Relaxed surfaces of BaGd7Sc8FO15 (Cm)

Miller indices refer to the conventional cell with roughly a = 12.7 Å, b = 14.8 Å, c = 7.5 Å, beta = 124.5°. A slab's termination, or an adsorbate's site, needn't be the most stable one. Unless it was free, the lattice is the bulk crystal's, which may come from another functional.

A (20-1) slab (2 Ba, 2 F, 14 Gd, 30 O and 16 Sc atoms, net moment 16 μB), relaxed in r2SCAN with the first 32 atoms held:
64
Lattice="9.8278 0 0 -1.2355 9.7498 0 0 0 26.2206" pbc="T T F"
O 9.249 2.433 10.805
O 1.251 9.482 10.805
O 6.551 4.632 10.91
O 3.772 7.081 10.91
Gd 7.047 2.42 11.536
Gd 1.515 7.295 11.536
Sc 3.583 1.215 11.559
Sc 0.755 3.707 11.559
Gd 4.309 4.889 11.585
Sc 7.846 6.033 11.586
Sc 4.999 8.542 11.586
Ba 8.588 9.745 11.562
O 4.811 2.678 12.238
O 2.052 5.11 12.238
O 7.34 0.263 12.32
O -0.661 7.315 12.32
O 7.32 2.648 13.9
O 4.494 5.1 13.929
O 1.707 7.595 13.9
O 0.153 0.174 14.142
Gd 5.19 2.933 14.534
Sc 8.604 4.063 14.545
Gd 2.258 5.518 14.534
Sc 2.949 9.047 14.545
Gd 7.704 0.385 14.586
Sc 1.391 1.578 14.554
Sc 5.752 6.527 14.586
Gd -0.587 7.691 14.586
F 2.768 3.141 14.927
O 5.473 0.692 15.191
O -0.001 5.517 15.191
O 6.996 7.939 15.266
O 8.572 4.302 8.038
O 5.805 6.588 8.038
O 3.19 9.045 8.038
O 1.567 1.778 8.135
Sc 5.691 0.704 8.65
Gd 9.223 2.289 8.611
Sc -0.017 5.734 8.65
Sc 7.018 7.963 8.588
Gd 1.112 9.438 8.611
Sc 2.816 3.196 8.716
Gd 6.376 4.464 8.666
Gd 3.628 6.886 8.666
F 8.413 9.546 8.842
O 6.923 2.217 9.159
O 1.33 7.147 9.159
O 4.102 4.654 9.27
O 5.36 3.019 16.934
O 2.321 5.697 16.934
O 7.941 0.682 16.968
O -0.322 7.963 16.968
Sc 9.326 2.116 17.284
Sc 6.448 4.669 17.279
Sc 3.821 6.984 17.279
Sc 0.927 9.518 17.284
Gd 5.591 0.734 17.426
Gd 0.026 5.639 17.426
Gd 7.131 8.092 17.485
Ba 2.92 3.313 18.073
O 7.702 5.985 18.052
O 4.97 8.393 18.052
O 3.516 0.792 18.208
O 0.344 3.588 18.208

A (010) slab (2 Ba, 2 F, 14 Gd, 30 O and 16 Sc atoms, net moment 14 μB), relaxed in r2SCAN:
64
Lattice="7.4527 0 0 -0.2555 10.4628 0 0 0 30.5469" pbc="T T F"
O 2.049 0.971 8.032
O 5.145 9.387 8.017
Gd 7.442 0.004 8.089
Sc 3.474 10.426 8.29
O 7.191 1.613 9.496
O -0.002 8.848 9.505
Gd 5.378 7.713 9.602
Gd 1.88 2.616 9.741
Sc 5.461 2.596 9.923
O 3.838 3.655 9.878
O 3.377 6.818 9.87
Sc 1.765 7.91 9.918
Gd 3.611 5.233 11.517
F 4.964 9.071 11.543
Ba 7.441 0.003 11.649
Sc 3.652 0.068 11.637
O 2.192 1.348 11.559
O 1.528 4.128 11.559
Sc 7.313 5.235 11.563
O 5.684 6.416 11.562
Gd 1.751 2.716 13.43
O 3.832 3.785 13.429
O 3.363 6.691 13.422
Sc 5.504 2.648 13.491
Gd 5.475 7.674 13.535
Sc 1.69 7.827 13.477
O 7.193 1.611 13.643
O -0.016 8.853 13.644
O 2.07 1.123 15.218
Gd 3.555 5.233 15.245
O 5.108 9.28 15.238
Sc 3.462 10.426 15.196
Gd 7.41 0.002 15.302
O 1.51 4.049 15.309
O 5.669 6.354 15.329
Sc 7.316 5.194 15.351
O 3.838 3.622 16.902
O 3.339 6.842 16.904
Gd 1.877 2.443 17.012
O 7.218 1.46 17.125
Sc 5.544 2.596 17.07
Sc 1.65 7.879 17.056
Gd 5.35 7.948 17.117
O -0.022 9.016 17.117
Ba 3.587 5.234 18.898
Sc 7.251 5.299 18.91
Gd 0.012 0.002 19.03
Sc 3.715 0.003 18.984
O 2.085 1.184 18.984
F 1.365 3.84 19.004
O 5.791 6.58 18.988
O 5.126 9.36 18.988
Sc 5.62 2.679 20.629
Sc 1.607 7.827 20.624
O 7.231 1.587 20.677
O -0.016 8.886 20.669
Gd 5.479 7.847 20.806
Gd 1.78 2.482 20.945
O 3.852 3.616 21.042
O 3.337 6.844 21.051
Sc -0.125 5.194 22.257
O 1.546 4.155 22.53
Gd 3.588 5.235 22.458
O 5.647 6.202 22.515

A (20-1) slab (2 Ba, 2 F, 14 Gd, 30 O and 16 Sc atoms, net moment 13.6 μB), relaxed in r2SCAN with the first 32 atoms held:
64
Lattice="9.8278 0 0 -1.2355 9.7498 0 0 0 26.2612" pbc="T T F"
O 5.865 1.161 10.995
O 0.415 5.965 10.995
O 7.417 8.416 11.024
O 3.076 3.49 11.237
Sc 7.107 2.613 11.639
Sc 4.313 4.895 11.648
Gd 8.113 6.25 11.629
Sc 1.699 7.379 11.639
Gd 5.18 8.834 11.629
Sc 0.082 0.093 11.681
Gd 3.571 1.257 11.681
Gd 0.799 3.701 11.681
F 5.691 6.458 12.021
O 8.396 4.009 12.286
O 2.921 8.833 12.286
O 1.327 1.506 12.361
O 8.332 6.365 13.9
O 5.267 9.066 13.9
O 3.804 1.515 14.005
O 1.025 3.964 14.005
Gd 8.596 4.178 14.631
Gd 3.064 9.053 14.631
Sc 7.836 0.59 14.653
Gd 1.562 1.772 14.68
Sc 5.099 2.916 14.681
Sc 2.252 5.426 14.681
Ba 5.841 6.628 14.656
Sc -0.399 7.848 14.653
O 9.133 1.993 15.333
O 0.829 9.311 15.333
O 6.419 4.198 15.415
O 3.358 6.896 15.415
O 5.534 3.052 8.015
O 2.332 5.874 8.015
O 8.002 0.64 8.161
O -0.371 8.019 8.161
Ba 2.969 3.369 8.361
Gd 5.828 1.003 8.753
Gd 0.262 5.907 8.753
Gd 7.301 8.285 8.779
Sc 9.162 2.005 8.981
Sc 6.43 4.478 8.964
Sc 3.634 6.941 8.964
Sc 0.838 9.341 8.981
O 3.542 0.899 9.25
O 0.447 3.627 9.25
O 7.742 5.989 9.273
O 4.968 8.434 9.273
O 8.785 4.416 17.023
O 3.277 9.271 17.023
O 1.68 1.906 17.077
O 6.023 6.835 17.333
Sc 5.875 0.945 17.496
Gd 9.218 2.246 17.539
Sc 3.001 3.405 17.489
Sc 0.199 5.947 17.496
Gd 1.069 9.427 17.539
Gd 6.426 4.492 17.612
Gd 3.649 6.94 17.612
Sc 7.294 8.277 17.557
O 4.224 4.794 18.126
O 7.064 2.39 18.173
O 1.484 7.308 18.173
F 8.591 9.748 18.365

A (120) slab (4 Ba, 4 F, 28 Gd, 60 O and 32 Sc atoms, net moment 28 μB), relaxed in r2SCAN with the first 64 atoms held:
128
Lattice="7.4527 0 0 -0.5111 25.5995 0 0 0 26.4067" pbc="T T F"
O 3.84 6.027 10.946
O 5.808 9.619 10.913
O 2.072 3.007 10.997
O -0.01 12.686 11.017
O 3.589 19.076 11.003
O 5.421 22.271 11.018
O 1.817 15.869 11.085
O -0.269 25.456 11.272
Sc 3.724 2.045 11.639
Sc 7.25 8.587 11.641
Gd 5.366 11.786 11.647
Sc 5.265 18.122 11.62
Gd 1.512 18.18 11.64
Gd -0.039 2.123 11.686
Gd 1.874 5.129 11.687
Sc 5.536 5.274 11.67
Ba 3.589 8.524 11.685
Sc 1.666 11.785 11.709
Gd -0.295 14.923 11.685
Sc -0.374 21.337 11.675
Gd 3.368 21.319 11.688
Sc 1.427 24.521 11.737
Sc 3.469 14.94 11.774
Gd 5.217 24.457 11.868
O 6.944 17.189 12.103
O 5.371 1.135 12.335
O 1.29 20.428 12.316
O 7.216 4.373 12.36
O 3.346 11.016 12.425
O 5.115 13.979 12.398
O 3.107 23.568 12.353
F 1.333 7.396 12.48
O 1.954 18.142 13.927
O 0.246 2 14.017
O 2.078 5.195 14.031
O 5.671 11.53 14.01
O -0.014 14.551 13.959
O 3.589 21.21 14.031
O 5.415 24.392 14.099
O 3.84 8.38 14.285
Sc 1.922 1.046 14.633
Gd 5.622 1.104 14.653
Gd 0.025 4.243 14.702
Sc 3.736 4.261 14.689
Sc -0.13 10.569 14.653
Gd 3.559 10.647 14.699
Gd 5.473 13.653 14.7
Sc 1.682 13.798 14.683
Ba -0.265 17.048 14.698
Sc 3.395 17.11 14.654
Gd 1.512 20.309 14.661
Sc 5.265 20.308 14.722
Gd 3.304 23.446 14.699
Sc 5.536 7.445 14.751
Sc -0.386 23.464 14.788
Gd 1.874 7.381 14.881
O 3.601 0.113 15.117
O 5.4 3.352 15.329
O 1.517 9.658 15.349
O 7.216 6.492 15.367
O 3.362 12.897 15.374
O 6.944 19.539 15.439
O 1.261 22.502 15.411
F 4.932 15.92 15.493
O 2.277 1.126 8.072
O 3.889 4.201 8.146
O 0.02 10.573 8.11
O -0.318 23.053 8.15
O 5.75 7.395 8.228
O 1.796 13.758 8.202
O 3.577 16.932 8.23
O 5.353 20.05 8.164
Ba -0.479 25.589 8.345
Gd 1.925 3.213 8.736
Gd 5.516 9.581 8.688
Gd 5.227 22.171 8.739
Gd 3.756 6.344 8.756
Gd -0.16 12.779 8.776
Gd 1.643 15.939 8.842
Sc 5.233 16.036 8.822
Gd 3.369 19.131 8.753
Sc 7.001 19.127 8.768
Sc 1.39 22.402 8.819
Sc 5.559 3.415 8.906
O 3.325 8.703 8.857
Sc 1.632 9.734 8.87
Sc 3.425 12.894 8.881
Sc 3.036 25.568 8.861
Sc 7.248 6.37 8.979
O 7.235 2.444 9.334
O 1.576 5.505 9.346
O 5.134 11.892 9.261
O 6.938 15.045 9.336
O 1.259 18.212 9.327
O 3.077 21.417 9.377
F 4.77 24.551 9.476
O 6.053 1.078 17.016
O 3.832 10.503 17.047
O 5.663 13.729 17.032
O 1.772 20.038 17.046
O 3.528 23.142 17.042
O 0.302 4.207 17.127
O 2.049 7.312 17.17
Sc 1.955 3.089 17.427
O -0.02 16.89 17.383
Sc 3.863 6.48 17.527
Sc 5.566 9.572 17.539
Sc 3.479 19.053 17.526
Sc -0.398 25.573 17.48
Gd 5.562 3.337 17.568
Gd 7.301 6.497 17.61
Gd 1.669 9.681 17.6
Sc -0.096 12.784 17.623
Gd 3.533 12.804 17.62
Sc 1.712 15.917 17.644
Gd 7.033 19.204 17.624
Gd 1.497 22.203 17.616
Sc 5.276 22.298 17.577
Ba 3.841 0.027 17.926
Gd 5.362 15.938 17.871
O 5.393 5.497 18.249
O 7.196 8.685 18.216
O 1.555 11.842 18.194
O 5.083 18.148 18.21
O 6.93 21.379 18.221
O 3.62 2.606 18.279
O 3.36 14.982 18.267
F 1.032 24.377 18.451

A (130) slab (3 Ba, 3 F, 21 Gd, 45 O and 24 Sc atoms, net moment 21 μB), relaxed in r2SCAN with the first 37 atoms held:
96
Lattice="7.4527 0 0 3.343 17.3399 0 0 0 29.3325" pbc="T T F"
Sc 9.119 9.464 12.221
O 1.517 5.248 12.267
Gd 5.366 9.518 12.251
O 9.275 13.654 12.349
O 3.346 8.461 12.535
Sc 3.48 12.621 12.834
Gd 7.222 12.6 12.844
O 3.585 16.747 13.153
O 5.144 11.614 13.307
O 2.072 2.557 13.43
Sc 5.281 15.745 13.449
Gd 9.071 15.659 13.566
Sc 3.724 1.499 13.895
O 3.84 5.54 13.904
O 6.961 14.699 13.89
Gd 7.413 1.567 13.954
O 5.371 0.481 14.422
Gd 1.874 4.527 14.478
Sc 5.536 4.673 14.486
O 5.808 9.083 14.497
O 7.216 3.666 15.01
Sc 7.25 7.94 15.034
Ba 3.589 7.871 15.066
O 7.443 12.085 15.132
Gd 5.366 11.089 15.596
F 1.333 6.622 15.653
Sc 9.119 11.078 15.656
O 9.269 15.208 15.752
O 0.246 1.041 16.229
O 3.346 10.196 16.228
Gd 7.158 14.172 16.178
Sc 3.469 14.174 16.269
Gd 5.622 0.048 16.7
O 5.115 13.118 16.716
Sc 5.265 17.334 16.67
O 2.078 4.184 16.798
O 6.944 16.331 16.984
O 5.641 5.76 8.081
Gd 3.661 4.802 8.649
Sc 7.302 4.892 8.721
O 7.449 8.924 8.655
O 1.591 4.008 8.911
Gd 5.511 7.832 9.061
O 9.206 11.957 9.141
Sc 1.624 7.953 9.162
O 3.328 6.83 9.44
Sc 3.361 10.901 9.61
Gd 7.218 10.976 9.586
O 3.559 14.942 9.625
O 5.114 9.987 9.972
Gd 9.124 13.944 10.095
Ba 7.425 0.084 10.186
O 2.216 1.151 10.297
Sc 5.217 14.164 10.266
O 6.933 13.123 10.543
O 3.867 4.241 10.732
Sc 3.614 0.029 10.814
Gd 1.754 3.165 11.125
F 8.631 16.128 11.215
Sc 5.538 3.219 11.337
O 5.667 7.363 11.253
O 7.191 2.253 11.745
Gd 3.551 6.329 11.773
Sc 7.323 6.316 11.82
O 7.433 10.512 11.75
Sc 3.754 3.167 17.25
Gd 7.528 3.118 17.256
O 3.822 7.283 17.576
O 5.446 2.17 17.768
Sc 5.54 6.32 17.867
O 5.681 10.474 17.879
Gd 1.918 6.163 17.965
O 7.233 5.237 18.328
Sc 7.272 9.321 18.28
Gd 3.602 9.461 18.471
O 7.399 13.473 18.47
Sc 9.124 12.481 18.734
Gd 5.343 12.481 18.831
O 8.947 8.312 18.868
O 9.408 16.935 19.019
O 3.35 11.592 19.246
Sc 3.499 15.793 19.191
O 7.781 2.68 19.681
Ba 7.177 15.788 19.718
Sc 2.051 1.64 19.759
Gd 5.617 1.727 19.944
F 4.87 14.484 20.047
O 2.064 5.749 20.264
Sc 3.858 4.762 20.423
O 3.663 0.9 20.524
Gd 7.283 4.847 20.517
O 3.767 8.635 20.694
Sc 5.545 7.79 20.856
O 5.401 3.727 21.003
Gd 1.708 7.869 20.981
O 7.188 6.897 21.538
